Relaxed point defects in GaAl7O12 (R-3)

Each is one defect in a periodic cell, named by the atoms that it adds and removes. Nearby atoms may have rearranged, and its site needn't be the most stable one. Unless it was free, the lattice is the bulk crystal's, which may come from another functional.

O in place of one Al atom (Al27Ga4O49, charge -1), loosely relaxed in r2SCAN:
80
Lattice="-4.7878 -8.2928 0 -9.5756 0 0 0 -5.5285 -8.7039" pbc="T T T"
Al -7.213 -12.471 -8.493
Al -11.948 -12.422 -8.455
Al -9.59 -8.265 -8.507
Al -4.774 -8.297 -8.484
O -8.814 -9.781 -7.666
O -8.85 -12.356 -7.65
O -13.605 -12.269 -7.638
O -6.221 -11.191 -7.618
O -11.022 -11.017 -7.647
O -4.076 -9.776 -7.61
O -7.256 -9.689 -7.627
O -11.221 -8.191 -7.597
O -6.399 -8.037 -7.643
O -8.626 -6.957 -7.642
O -3.86 -6.92 -7.611
O -1.713 -5.662 -7.638
O -6.457 -5.615 -7.597
Al -11.981 -9.686 -6.762
Ga -9.562 -5.515 -6.805
Al -4.804 -5.542 -6.76
Al -2.402 -6.92 -6.267
Ga -9.476 -11.048 -6.17
Al -4.872 -10.974 -6.234
Al -7.192 -7.015 -6.237
O -12.698 -10.95 -5.459
O -10.529 -9.633 -5.416
O -3.122 -8.407 -5.434
O -10.35 -6.799 -5.393
O -5.51 -6.808 -5.432
O -8.086 -5.553 -5.404
O -3.322 -5.537 -5.445
O -5.543 -4.313 -5.409
O -0.722 -4.237 -5.394
O -7.9 -11.035 -5.276
O -5.617 -9.664 -5.32
O -7.973 -8.322 -5.336
Al -9.573 -8.267 -4.568
Al -4.778 -8.297 -4.569
Al -7.201 -4.151 -4.596
Al -2.378 -4.176 -4.55
Al -7.163 -9.653 -4.317
Al -11.976 -9.665 -4.117
Al -4.797 -5.554 -4.112
Al -9.57 -5.526 -4.112
O -8.815 -9.499 -3.269
O -6.266 -8.269 -3.282
O -4.014 -7.014 -3.293
O -8.646 -4.154 -3.256
O -6.501 -2.886 -3.285
O -13.592 -9.585 -3.244
O -11.046 -8.297 -3.246
O -8.873 -6.984 -3.213
O -11.218 -5.424 -3.247
O -6.448 -5.414 -3.242
O -3.838 -4.245 -3.225
O -1.662 -2.893 -3.221
Al -9.581 -2.773 -2.451
Ga -4.765 -2.758 -2.499
Al -11.958 -6.906 -2.419
Al -7.192 -6.917 -2.447
Al -9.566 -8.29 -1.941
Ga -4.798 -8.298 -1.891
Al -7.188 -4.154 -1.913
Al -2.371 -4.145 -1.924
O -12.653 -8.163 -1.061
O -7.91 -8.192 -1.092
O -10.506 -6.92 -1.086
O -5.744 -6.868 -1.078
O -7.93 -5.652 -1.082
O -3.112 -5.643 -1.085
O -10.29 -4.052 -1.075
O -8.11 -2.752 -1.094
O -5.509 -1.458 -1.071
O -0.768 -1.548 -1.062
O -5.549 -4.045 -1.04
O -3.296 -2.792 -1.04
Al -9.589 -5.569 -0.263
Al -4.767 -5.52 -0.239
Al -7.166 -1.361 -0.241
Al -2.417 -1.395 -0.229

O in place of one Al atom (Al27Ga4O49, charge -3), loosely relaxed in r2SCAN:
80
Lattice="-4.7878 -8.2928 0 -9.5756 0 0 0 -5.5285 -8.7039" pbc="T T T"
Al -11.922 -12.454 -8.469
Al -9.6 -8.283 -8.461
Al -7.248 -12.304 -8.423
Al -4.82 -8.291 -8.417
O -8.923 -12.386 -7.665
O -13.511 -12.318 -7.655
O -11.138 -11.051 -7.675
O -7.183 -10.551 -7.682
O -9.114 -9.769 -7.712
O -6.37 -7.998 -7.652
O -5.897 -11.329 -7.554
O -4.021 -9.751 -7.595
O -11.266 -8.135 -7.594
O -8.638 -6.948 -7.642
O -3.866 -6.89 -7.6
O -6.455 -5.588 -7.605
O -1.732 -5.61 -7.631
Al -11.936 -9.678 -6.78
Ga -9.553 -5.494 -6.825
Al -4.84 -5.523 -6.763
Ga -9.384 -10.956 -6.277
Al -7.169 -7.084 -6.3
Al -2.415 -6.901 -6.28
Al -4.792 -10.949 -6.175
O -12.682 -10.941 -5.427
O -10.541 -9.622 -5.407
O -3.126 -8.391 -5.419
O -10.354 -6.791 -5.406
O -5.508 -6.791 -5.419
O -8.069 -5.564 -5.403
O -3.317 -5.524 -5.432
O -5.523 -4.275 -5.408
O -0.691 -4.232 -5.364
O -5.604 -9.656 -5.301
O -7.973 -8.339 -5.341
O -7.917 -11.042 -5.216
Al -9.574 -8.261 -4.58
Al -4.779 -8.276 -4.553
Al -7.176 -4.158 -4.593
Al -2.364 -4.174 -4.545
Al -7.164 -9.651 -4.315
Al -11.973 -9.661 -4.114
Al -9.553 -5.521 -4.126
Al -4.796 -5.527 -4.122
O -8.82 -9.486 -3.268
O -11.052 -8.283 -3.255
O -6.27 -8.254 -3.274
O -4.018 -6.999 -3.29
O -11.221 -5.421 -3.271
O -8.642 -4.138 -3.273
O -6.498 -2.878 -3.268
O -13.597 -9.578 -3.238
O -8.879 -6.992 -3.245
O -6.442 -5.403 -3.246
O -3.841 -4.233 -3.208
O -1.664 -2.865 -3.228
Ga -4.773 -2.737 -2.471
Al -11.956 -6.897 -2.421
Al -7.209 -6.903 -2.424
Al -9.585 -2.774 -2.429
Al -9.566 -8.268 -1.94
Ga -4.806 -8.285 -1.865
Al -7.197 -4.156 -1.879
Al -2.399 -4.117 -1.935
O -8.012 -5.663 -1.191
O -10.343 -4.025 -1.153
O -12.643 -8.18 -1.075
O -7.918 -8.168 -1.099
O -10.513 -6.893 -1.111
O -5.756 -6.83 -1.086
O -3.114 -5.641 -1.124
O -8.124 -2.754 -1.097
O -5.509 -1.438 -1.097
O -5.541 -4.056 -1.025
O -3.31 -2.766 -1.035
O -0.775 -1.528 -1.041
Al -9.64 -5.483 -0.239
Al -4.703 -5.522 -0.225
Al -7.141 -1.397 -0.202
Al -2.439 -1.345 -0.214

O in place of one Al atom (Al27Ga4O49, charge -5), loosely relaxed in r2SCAN:
80
Lattice="-4.7878 -8.2928 0 -9.5756 0 0 0 -5.5285 -8.7039" pbc="T T T"
Al -11.919 -12.436 -8.491
Al -7.185 -12.393 -8.515
Al -9.57 -8.321 -8.464
Al -4.819 -8.295 -8.519
O -6.12 -11.153 -7.924
O -13.542 -12.348 -7.771
O -8.837 -12.342 -7.679
O -11.1 -11.038 -7.705
O -8.949 -9.783 -7.719
O -4.068 -9.751 -7.665
O -6.371 -8.04 -7.683
O -8.617 -6.961 -7.664
O -1.684 -5.636 -7.659
O -11.254 -8.169 -7.628
O -3.85 -6.883 -7.641
O -6.425 -5.59 -7.65
Al -12.011 -9.747 -6.782
Ga -9.501 -5.467 -6.844
Al -4.813 -5.49 -6.786
Al -5.443 -10.899 -6.338
Al -7.147 -7.108 -6.314
Al -2.386 -6.908 -6.304
Ga -9.193 -10.87 -6.192
O -7.214 -11.094 -5.903
O -12.639 -10.918 -5.457
O -8.035 -5.576 -5.453
O -3.314 -5.51 -5.468
O -5.531 -4.322 -5.472
O -10.54 -9.543 -5.445
O -7.997 -8.36 -5.362
O -3.126 -8.364 -5.45
O -10.339 -6.783 -5.424
O -5.498 -6.793 -5.45
O -0.635 -4.268 -5.422
O -5.586 -9.531 -5.302
Al -7.173 -4.119 -4.679
Al -4.748 -8.242 -4.558
Al -2.455 -4.065 -4.625
Al -9.578 -8.223 -4.536
O -8.693 -11.006 -4.414
Al -7.214 -9.703 -4.367
Al -11.965 -9.666 -4.174
Al -9.555 -5.48 -4.161
Al -4.798 -5.538 -4.139
O -13.584 -9.589 -3.257
O -11.059 -8.257 -3.272
O -6.264 -8.253 -3.302
O -3.991 -7.031 -3.338
O -11.186 -5.416 -3.289
O -6.447 -5.394 -3.292
O -8.627 -4.125 -3.298
O -6.498 -2.86 -3.294
O -1.658 -2.883 -3.279
O -8.858 -6.885 -3.245
O -8.78 -9.239 -3.119
O -3.826 -4.477 -3.067
Ga -4.682 -2.72 -2.675
Al -11.947 -6.882 -2.452
Al -7.178 -6.895 -2.472
Al -9.569 -2.783 -2.459
Al -2.38 -4.173 -1.96
Ga -4.772 -8.322 -1.911
Al -9.557 -8.232 -1.886
Al -7.148 -4.129 -1.949
O -5.701 -6.875 -1.209
O -10.311 -4.035 -1.157
O -12.608 -8.202 -1.119
O -7.878 -8.132 -1.061
O -10.472 -6.878 -1.103
O -3.064 -5.684 -1.103
O -7.929 -5.621 -1.138
O -5.512 -4.006 -1.12
O -8.106 -2.754 -1.126
O -3.27 -2.761 -1.103
O -0.756 -1.554 -1.07
O -5.495 -1.424 -1.092
Al -4.723 -5.525 -0.283
Al -9.586 -5.485 -0.197
Al -7.126 -1.4 -0.23
Al -2.413 -1.38 -0.236

O in place of one Al atom (Al27Ga4O49, charge +2, atomic moments summing to 0.8 μB), loosely relaxed in r2SCAN:
80
Lattice="-4.7878 -8.2928 0 -9.5756 0 0 0 -5.5285 -8.7039" pbc="T T T"
Al -11.955 -12.445 -8.453
Al -9.582 -8.326 -8.459
Al -4.799 -8.311 -8.454
Al -7.205 -12.456 -8.439
O -8.855 -12.366 -7.65
O -11.056 -11.048 -7.655
O -8.614 -6.976 -7.653
O -1.722 -5.665 -7.656
O -13.605 -12.275 -7.646
O -8.814 -9.788 -7.638
O -4.053 -9.78 -7.615
O -11.241 -8.199 -7.618
O -6.449 -8.204 -7.602
O -3.878 -6.926 -7.63
O -6.438 -5.646 -7.62
O -6.274 -11.098 -7.543
Al -11.961 -9.679 -6.784
Ga -9.56 -5.551 -6.782
Al -4.788 -5.546 -6.772
Al -7.198 -9.67 -6.736
Al -4.732 -10.951 -6.308
Al -7.142 -6.952 -6.299
Al -2.455 -6.925 -6.304
Ga -9.578 -11.084 -6.238
O -0.864 -4.101 -5.617
O -10.361 -6.897 -5.54
O -8.008 -5.512 -5.546
O -3.323 -5.523 -5.457
O -12.705 -10.958 -5.443
O -7.887 -10.921 -5.375
O -10.56 -9.664 -5.424
O -5.724 -9.643 -5.439
O -7.943 -8.38 -5.422
O -3.145 -8.423 -5.441
O -5.508 -6.819 -5.443
O -5.537 -4.324 -5.409
Al -9.633 -8.318 -4.663
Al -4.792 -8.292 -4.585
Al -7.193 -4.175 -4.617
Al -2.405 -4.16 -4.57
Al -12.004 -9.668 -4.123
Al -7.166 -9.655 -4.097
Al -4.795 -5.571 -4.13
O -9.38 -5.73 -3.814
O -13.65 -9.608 -3.288
O -8.831 -9.424 -3.263
O -11.005 -8.277 -3.261
O -6.29 -8.254 -3.28
O -4.033 -7.033 -3.289
O -8.845 -6.806 -3.31
O -11.341 -5.417 -3.258
O -3.826 -4.218 -3.278
O -8.583 -4.105 -3.26
O -6.514 -2.893 -3.284
O -1.669 -2.886 -3.259
O -6.446 -5.425 -3.248
Ga -4.778 -2.767 -2.479
Al -11.974 -6.934 -2.414
Al -9.62 -2.764 -2.391
Al -7.064 -6.884 -2.332
Ga -4.763 -8.32 -1.865
Al -7.152 -4.156 -1.881
Al -2.383 -4.155 -1.89
Al -9.638 -8.374 -1.834
O -12.621 -8.192 -1.072
O -7.935 -8.164 -1.136
O -10.472 -6.911 -1.127
O -3.11 -5.66 -1.095
O -7.906 -5.648 -1.087
O -10.295 -4.064 -1.104
O -8.117 -2.783 -1.109
O -3.312 -2.782 -1.071
O -0.769 -1.562 -1.068
O -5.727 -6.881 -1.035
O -5.538 -4.081 -1.023
O -5.547 -1.527 -1.04
Al -9.57 -5.539 -0.229
Al -4.734 -5.546 -0.239
Al -7.202 -1.426 -0.225
Al -2.417 -1.388 -0.239

O in place of one Al atom (Al27Ga4O49, charge -2, atomic moments summing to 0.9 μB), loosely relaxed in r2SCAN:
80
Lattice="-4.7878 -8.2928 0 -9.5756 0 0 0 -5.5285 -8.7039" pbc="T T T"
Al -11.93 -12.426 -8.463
Al -4.79 -8.298 -8.45
Al -9.61 -8.242 -8.516
Al -7.168 -12.427 -8.448
O -11.043 -11.022 -7.654
O -8.985 -9.769 -7.66
O -13.526 -12.305 -7.645
O -8.837 -12.339 -7.639
O -6.098 -11.278 -7.624
O -4.051 -9.773 -7.609
O -7.531 -9.692 -7.629
O -11.231 -8.19 -7.597
O -6.324 -7.952 -7.637
O -8.619 -6.961 -7.645
O -3.838 -6.904 -7.613
O -1.695 -5.675 -7.639
O -6.431 -5.561 -7.604
Al -11.985 -9.695 -6.764
Ga -9.538 -5.499 -6.816
Al -4.802 -5.541 -6.769
Al -4.904 -10.976 -6.266
Al -7.16 -7.053 -6.269
Al -2.395 -6.918 -6.276
Ga -9.486 -11.053 -6.167
O -12.707 -10.953 -5.453
O -10.539 -9.637 -5.407
O -3.122 -8.405 -5.433
O -10.346 -6.806 -5.396
O -5.498 -6.796 -5.418
O -8.074 -5.57 -5.402
O -3.315 -5.533 -5.446
O -5.542 -4.31 -5.397
O -0.709 -4.249 -5.38
O -7.91 -11.04 -5.272
O -5.617 -9.666 -5.318
O -7.976 -8.323 -5.334
Al -9.573 -8.269 -4.57
Al -4.78 -8.296 -4.572
Al -7.207 -4.158 -4.59
Al -2.372 -4.178 -4.553
Al -7.164 -9.653 -4.328
Al -11.979 -9.67 -4.119
Al -4.799 -5.553 -4.109
Al -9.564 -5.534 -4.12
O -8.813 -9.502 -3.275
O -11.044 -8.294 -3.255
O -6.266 -8.272 -3.287
O -4.007 -7.016 -3.298
O -11.219 -5.429 -3.253
O -8.647 -4.161 -3.254
O -6.504 -2.886 -3.28
O -13.595 -9.59 -3.248
O -8.867 -6.986 -3.211
O -6.447 -5.413 -3.235
O -3.84 -4.242 -3.224
O -1.665 -2.893 -3.229
Al -9.584 -2.781 -2.454
Ga -4.773 -2.755 -2.481
Al -11.956 -6.91 -2.419
Al -7.183 -6.92 -2.429
Al -9.556 -8.284 -1.944
Ga -4.784 -8.303 -1.892
Al -7.186 -4.153 -1.885
Al -2.386 -4.145 -1.926
O -12.634 -8.18 -1.072
O -7.907 -8.179 -1.089
O -10.498 -6.909 -1.099
O -5.734 -6.878 -1.108
O -7.933 -5.648 -1.073
O -3.117 -5.648 -1.094
O -10.306 -4.049 -1.101
O -8.123 -2.747 -1.095
O -0.779 -1.543 -1.068
O -5.495 -1.447 -1.098
O -5.545 -4.046 -1.032
O -3.298 -2.787 -1.037
Al -9.601 -5.558 -0.26
Al -4.776 -5.543 -0.202
Al -7.126 -1.371 -0.21
Al -2.428 -1.379 -0.227

O in place of one Al atom (Al27Ga4O49, charge -4, atomic moments summing to 0.9 μB), loosely relaxed in r2SCAN:
80
Lattice="-4.7878 -8.2928 0 -9.5756 0 0 0 -5.5285 -8.7039" pbc="T T T"
Al -11.927 -12.426 -8.49
Al -9.567 -8.317 -8.469
Al -4.822 -8.283 -8.505
Al -7.189 -12.348 -8.413
O -8.924 -12.402 -7.775
O -6.057 -11.143 -7.782
O -13.534 -12.306 -7.697
O -11.105 -11.028 -7.694
O -8.964 -9.791 -7.731
O -6.377 -8.034 -7.682
O -8.625 -6.958 -7.657
O -4.035 -9.736 -7.65
O -11.246 -8.154 -7.622
O -3.85 -6.893 -7.641
O -6.45 -5.586 -7.64
O -1.698 -5.625 -7.636
Al -11.97 -9.697 -6.798
Ga -9.518 -5.486 -6.833
Al -4.825 -5.512 -6.803
Ga -9.314 -10.92 -6.263
Al -4.978 -10.927 -6.328
Al -7.16 -7.105 -6.318
Al -2.401 -6.909 -6.298
O -7.404 -11.412 -6.147
O -12.713 -10.927 -5.485
O -3.146 -8.387 -5.456
O -5.513 -6.808 -5.451
O -5.515 -4.295 -5.463
O -10.564 -9.571 -5.443
O -10.345 -6.785 -5.414
O -8.041 -5.574 -5.438
O -3.335 -5.559 -5.45
O -0.617 -4.245 -5.401
O -5.656 -9.639 -5.311
O -7.992 -8.337 -5.337
Al -7.174 -4.134 -4.664
Al -2.387 -4.109 -4.659
O -8.463 -10.887 -4.589
Al -4.782 -8.284 -4.585
Al -9.59 -8.233 -4.548
Al -11.979 -9.647 -4.163
Al -7.188 -9.594 -4.248
Al -4.791 -5.551 -4.144
Al -9.545 -5.489 -4.144
O -13.597 -9.586 -3.271
O -11.069 -8.257 -3.281
O -6.267 -8.244 -3.288
O -4.009 -7.032 -3.326
O -11.205 -5.406 -3.3
O -6.437 -5.394 -3.278
O -8.611 -4.125 -3.285
O -6.472 -2.855 -3.332
O -1.644 -2.873 -3.277
O -8.861 -6.905 -3.22
O -8.814 -9.289 -3.127
O -3.84 -4.374 -3.138
Ga -4.686 -2.717 -2.64
Al -11.955 -6.88 -2.452
Al -7.18 -6.879 -2.413
Al -9.569 -2.778 -2.449
Al -2.379 -4.15 -1.974
Ga -4.774 -8.302 -1.897
Al -9.557 -8.222 -1.881
Al -7.149 -4.123 -1.938
O -5.701 -6.858 -1.161
O -10.312 -4.034 -1.161
O -12.626 -8.184 -1.097
O -7.873 -8.132 -1.078
O -10.508 -6.863 -1.13
O -3.096 -5.656 -1.119
O -7.906 -5.607 -1.106
O -5.513 -4.007 -1.105
O -3.275 -2.756 -1.099
O -8.102 -2.742 -1.134
O -0.753 -1.541 -1.067
O -5.502 -1.418 -1.095
Al -4.743 -5.513 -0.28
Al -9.593 -5.49 -0.229
Al -7.128 -1.391 -0.225
Al -2.414 -1.358 -0.241

Ga in place of one O atom (Al28Ga5O47, charge +1), loosely relaxed in r2SCAN:
80
Lattice="-4.7878 -8.2928 0 -9.5756 0 0 0 -5.5285 -8.7039" pbc="T T T"
Al -11.818 -12.407 -8.555
Al -7.262 -12.433 -8.572
Al -9.578 -8.293 -8.482
Al -4.797 -8.276 -8.475
O -13.398 -12.102 -7.818
O -11.016 -10.988 -7.673
O -8.794 -9.758 -7.661
O -4.006 -9.709 -7.657
O -8.557 -6.982 -7.669
O -8.861 -12.341 -7.643
O -6.432 -8.209 -7.611
O -11.215 -8.128 -7.591
O -3.894 -6.936 -7.611
O -6.446 -5.637 -7.611
O -1.873 -5.586 -7.599
O -6.26 -11.128 -7.547
Ga -9.097 -5.393 -6.956
Al -11.908 -9.619 -6.794
Al -4.793 -5.552 -6.769
Al -7.201 -9.673 -6.746
Al -4.604 -10.861 -6.417
Al -7.121 -6.986 -6.268
Ga -9.616 -11.071 -6.229
Al -2.431 -6.937 -6.243
Ga -1.321 -4.394 -6.136
O -12.664 -10.953 -5.481
O -5.706 -9.711 -5.461
O -10.552 -9.615 -5.423
O -7.926 -8.414 -5.449
O -3.156 -8.436 -5.442
O -5.542 -6.861 -5.422
O -8.013 -5.615 -5.368
O -3.456 -5.61 -5.402
O -5.584 -4.329 -5.42
O -7.985 -10.873 -5.341
O -10.397 -6.803 -5.329
Al -9.59 -8.284 -4.59
Al -4.799 -8.324 -4.578
Al -7.217 -4.16 -4.581
Al -2.621 -4.134 -4.395
Al -11.994 -9.661 -4.116
Al -7.201 -9.668 -4.099
Al -9.608 -5.629 -4.074
Al -4.872 -5.604 -4.116
O -8.733 -4.168 -3.351
O -13.659 -9.612 -3.308
O -8.85 -9.502 -3.27
O -6.288 -8.294 -3.299
O -8.852 -7.044 -3.253
O -4.06 -7.044 -3.282
O -6.542 -2.893 -3.285
O -11.061 -8.31 -3.234
O -11.249 -5.397 -3.238
O -6.482 -5.42 -3.229
O -3.951 -4.224 -3.23
O -1.729 -2.864 -3.209
Al -11.981 -6.899 -2.462
Al -7.199 -6.93 -2.457
Ga -4.825 -2.743 -2.463
Al -9.592 -2.785 -2.446
Al -9.588 -8.285 -1.936
Ga -4.782 -8.306 -1.875
Al -7.19 -4.157 -1.926
Al -2.359 -4.122 -1.871
O -3.087 -5.622 -1.187
O -12.624 -8.178 -1.081
O -7.919 -8.185 -1.121
O -10.457 -6.879 -1.105
O -5.752 -6.865 -1.065
O -7.934 -5.637 -1.104
O -10.288 -4.019 -1.087
O -8.114 -2.763 -1.135
O -3.311 -2.774 -1.05
O -5.516 -1.474 -1.059
O -5.567 -4.056 -1.033
O -0.768 -1.525 -1.038
Al -4.708 -5.517 -0.355
Al -7.158 -1.407 -0.26
Al -9.552 -5.487 -0.228
Al -2.44 -1.378 -0.214

Ga in place of one O atom (Al28Ga5O47, charge +3), loosely relaxed in r2SCAN:
80
Lattice="-4.7878 -8.2928 0 -9.5756 0 0 0 -5.5285 -8.7039" pbc="T T T"
Al -11.958 -12.424 -8.45
Al -9.491 -11.182 -8.51
Al -7.143 -12.461 -8.437
Al -4.793 -8.278 -8.442
Al -9.529 -8.249 -8.388
O -13.603 -12.244 -7.664
O -11.212 -8.229 -7.651
O -1.698 -5.682 -7.663
O -11.047 -11.061 -7.582
O -6.265 -11.049 -7.601
O -8.832 -9.76 -7.59
O -4.06 -9.77 -7.616
O -6.446 -8.168 -7.615
O -8.578 -6.921 -7.65
O -3.85 -6.924 -7.604
O -6.426 -5.615 -7.607
O -8.752 -12.404 -7.517
Ga -9.563 -5.5 -6.931
Al -11.993 -9.665 -6.77
Al -7.151 -9.65 -6.755
Al -4.778 -5.576 -6.738
Al -4.79 -11.022 -6.28
Al -7.155 -6.909 -6.282
Al -2.409 -6.922 -6.282
Ga -9.582 -11.045 -6.002
O -10.317 -6.837 -5.473
O -0.74 -4.238 -5.453
O -12.715 -10.945 -5.437
O -7.84 -10.915 -5.381
O -5.712 -9.657 -5.425
O -10.555 -9.608 -5.377
O -7.921 -8.381 -5.438
O -3.132 -8.398 -5.447
O -5.522 -6.796 -5.431
O -8.075 -5.521 -5.449
O -3.31 -5.543 -5.418
O -5.553 -4.322 -5.377
Al -9.574 -8.268 -4.584
Al -4.789 -8.271 -4.605
Al -2.385 -4.157 -4.627
Al -7.202 -4.138 -4.597
Al -9.562 -5.572 -4.379
Al -11.991 -9.626 -4.124
Al -7.166 -9.642 -4.112
Al -4.825 -5.544 -4.099
O -13.627 -9.515 -3.31
O -8.824 -9.471 -3.281
O -6.281 -8.27 -3.274
O -4.069 -6.992 -3.286
O -11.191 -5.478 -3.309
O -8.766 -4.167 -3.255
O -3.865 -4.158 -3.305
O -6.566 -2.871 -3.273
O -11.04 -8.273 -3.228
O -8.881 -6.915 -3.242
O -6.494 -5.385 -3.218
O -1.676 -2.893 -3.221
Ga -4.851 -2.703 -2.477
Al -9.569 -2.602 -2.495
Al -12.043 -6.949 -2.449
Al -7.193 -6.911 -2.431
Al -2.604 -4.069 -1.969
Al -9.572 -8.29 -1.916
Ga -4.818 -8.255 -1.862
Ga -9.88 -5.082 -1.938
Al -7.142 -4.123 -1.891
O -12.646 -8.153 -1.065
O -7.912 -8.156 -1.098
O -5.775 -6.831 -1.054
O -8.01 -5.598 -1.066
O -3.114 -5.621 -1.131
O -5.539 -4.02 -1.05
O -8.174 -2.783 -1.11
O -3.336 -2.743 -1.052
O -0.759 -1.608 -1.072
O -5.528 -1.451 -1.057
O -10.433 -6.855 -1.048
Al -4.784 -5.481 -0.221
Al -7.156 -1.376 -0.229
Al -2.424 -1.389 -0.231

Ga in place of one O atom (Al28Ga5O47, charge +5), loosely relaxed in r2SCAN:
80
Lattice="-4.7878 -8.2928 0 -9.5756 0 0 0 -5.5285 -8.7039" pbc="T T T"
Al -7.128 -12.482 -8.408
Al -11.967 -12.405 -8.429
Al -9.463 -11.204 -8.422
Al -4.799 -8.283 -8.433
Al -9.52 -8.194 -8.322
O -13.612 -12.214 -7.674
O -11.212 -8.228 -7.652
O -1.692 -5.7 -7.672
O -11.05 -11.021 -7.616
O -6.278 -11.038 -7.615
O -4.068 -9.76 -7.611
O -8.854 -9.734 -7.584
O -6.456 -8.154 -7.615
O -8.561 -6.889 -7.636
O -3.848 -6.924 -7.614
O -6.415 -5.594 -7.617
O -8.715 -12.419 -7.474
Ga -9.561 -5.468 -6.992
Al -12.004 -9.65 -6.769
Al -7.153 -9.634 -6.758
Al -4.776 -5.584 -6.743
Al -4.794 -10.987 -6.29
Al -7.155 -6.897 -6.27
Al -2.417 -6.921 -6.284
Ga -9.591 -11.028 -5.945
O -10.329 -6.82 -5.466
O -8.075 -5.478 -5.47
O -0.776 -4.203 -5.487
O -12.722 -10.944 -5.432
O -7.843 -10.889 -5.374
O -5.721 -9.654 -5.417
O -10.568 -9.595 -5.365
O -7.929 -8.366 -5.43
O -3.132 -8.392 -5.442
O -5.528 -6.789 -5.426
O -3.3 -5.551 -5.402
O -5.553 -4.32 -5.388
Al -2.414 -4.133 -4.673
Al -9.581 -8.26 -4.597
Al -4.788 -8.272 -4.612
Al -7.182 -4.123 -4.617
Al -9.586 -5.497 -4.513
Al -11.991 -9.607 -4.122
Al -7.167 -9.644 -4.107
Al -4.843 -5.556 -4.113
O -3.895 -4.157 -3.352
O -13.613 -9.5 -3.3
O -8.833 -9.472 -3.276
O -6.257 -8.302 -3.274
O -4.088 -6.986 -3.274
O -8.823 -6.903 -3.286
O -6.599 -2.87 -3.269
O -11.017 -8.241 -3.2
O -11.169 -5.436 -3.182
O -6.523 -5.379 -3.211
O -8.848 -4.181 -3.195
O -1.676 -2.93 -3.173
Al -7.1 -6.959 -2.451
Ga -4.876 -2.716 -2.483
Al -9.561 -2.585 -2.518
Al -12.085 -6.953 -2.444
Ga -9.566 -5.609 -2.167
Al -2.682 -4.103 -2.048
Al -9.565 -8.379 -1.893
Al -7.151 -4.092 -1.882
Ga -4.807 -8.276 -1.841
O -12.633 -8.136 -1.054
O -7.911 -8.139 -1.112
O -5.786 -6.826 -1.056
O -3.094 -5.606 -1.125
O -5.55 -4.02 -1.058
O -8.235 -2.808 -1.097
O -3.339 -2.77 -1.07
O -0.765 -1.635 -1.064
O -5.542 -1.476 -1.051
O -10.371 -6.822 -0.992
O -8.082 -5.524 -1.014
Al -4.793 -5.464 -0.22
Al -7.151 -1.362 -0.209
Al -2.433 -1.412 -0.241

Ga in place of one O atom (Al28Ga5O47, charge -1), loosely relaxed in r2SCAN:
80
Lattice="-4.7878 -8.2928 0 -9.5756 0 0 0 -5.5285 -8.7039" pbc="T T T"
Al -11.841 -12.455 -8.532
Al -7.231 -12.473 -8.496
Al -9.561 -8.317 -8.503
Al -4.789 -8.307 -8.459
O -13.44 -12.325 -7.943
O -6.367 -11.101 -7.651
O -11.007 -11.028 -7.681
O -8.806 -9.779 -7.672
O -8.576 -6.994 -7.682
O -1.833 -5.719 -7.729
O -8.866 -12.378 -7.639
O -3.989 -9.743 -7.595
O -11.195 -8.176 -7.623
O -6.44 -8.201 -7.629
O -3.9 -6.963 -7.598
O -6.431 -5.665 -7.617
Ga -9.434 -5.468 -7.022
Al -7.188 -9.682 -6.779
Al -11.821 -9.639 -6.804
Al -4.796 -5.577 -6.763
Al -7.172 -6.942 -6.264
Al -2.371 -6.878 -6.274
Ga -9.572 -11.083 -6.226
Al -4.493 -10.473 -6.02
Ga -0.843 -3.972 -5.797
O -12.452 -10.882 -5.45
O -7.953 -8.401 -5.46
O -7.923 -10.887 -5.367
O -10.475 -9.61 -5.425
O -5.776 -9.397 -5.433
O -3.164 -8.435 -5.442
O -5.549 -6.787 -5.412
O -3.426 -5.589 -5.42
O -5.566 -4.311 -5.404
O -10.422 -6.947 -5.3
O -8.005 -5.63 -5.326
Al -9.552 -8.307 -4.574
Al -7.234 -4.172 -4.589
Al -4.795 -8.194 -4.517
Al -2.548 -4.224 -4.455
Al -9.642 -5.647 -4.185
Al -11.937 -9.657 -4.098
Al -7.169 -9.656 -4.104
Al -4.866 -5.549 -4.111
O -13.654 -9.614 -3.347
O -8.827 -9.525 -3.268
O -6.29 -8.257 -3.257
O -8.866 -7.047 -3.252
O -4.052 -7.009 -3.278
O -8.714 -4.174 -3.346
O -3.901 -4.216 -3.256
O -11.047 -8.335 -3.206
O -11.248 -5.441 -3.199
O -6.46 -5.41 -3.207
O -6.511 -2.898 -3.247
O -1.736 -2.837 -3.155
Al -9.591 -2.799 -2.47
Al -11.977 -6.915 -2.422
Al -7.224 -6.909 -2.42
Ga -4.797 -2.771 -2.44
Al -9.589 -8.297 -1.936
Al -7.174 -4.177 -1.914
Al -2.36 -4.158 -1.882
Ga -4.795 -8.297 -1.84
O -12.6 -8.242 -1.151
O -3.111 -5.626 -1.155
O -7.944 -8.202 -1.128
O -10.47 -6.912 -1.089
O -5.778 -6.877 -1.074
O -7.956 -5.656 -1.122
O -10.281 -4.047 -1.089
O -8.106 -2.785 -1.138
O -0.748 -1.56 -1.071
O -5.502 -1.491 -1.052
O -5.541 -4.073 -1.009
O -3.31 -2.806 -1.036
Al -7.155 -1.425 -0.25
Al -4.758 -5.569 -0.182
Al -9.552 -5.523 -0.236
Al -2.435 -1.405 -0.247
